Relaxed structures from a DFT study of gaseous Ru(NH3); name: ammineruthenium

They can include metastable forms and fragments. An ion may have rearranged or come apart. Learned potentials proposed many of the starting structures.

The neutral form of Ru(NH3) (3 H, 1 N and 1 Ru atoms, quintet), relaxed in ωB97X-D3(BJ):
5
pbc="F F F"
Ru -0.933 -1.273 1.443
N 0.113 0.154 -0.175
H -0.554 0.806 -0.575
H 0.512 -0.384 -0.937
H 0.861 0.698 0.243

The cation of Ru(NH3) (3 H, 1 N and 1 Ru atoms, charge +1, quartet), relaxed in ωB97X-D3(BJ):
5
pbc="F F F"
Ru -0.842 -1.168 1.342
N 0.086 0.12 -0.137
H -0.57 0.791 -0.533
H 0.469 -0.405 -0.922
H 0.856 0.662 0.25

The anion of Ru(NH3) (3 H, 1 N and 1 Ru atoms, charge -1, quartet), relaxed in ωB97X-D3(BJ):
5
pbc="F F F"
Ru 1.347 2.081 -0.266
N -0.509 -0.798 0.093
H -0.98 -0.035 -0.391
H -0.231 -0.373 0.976
H 0.373 -0.875 -0.411
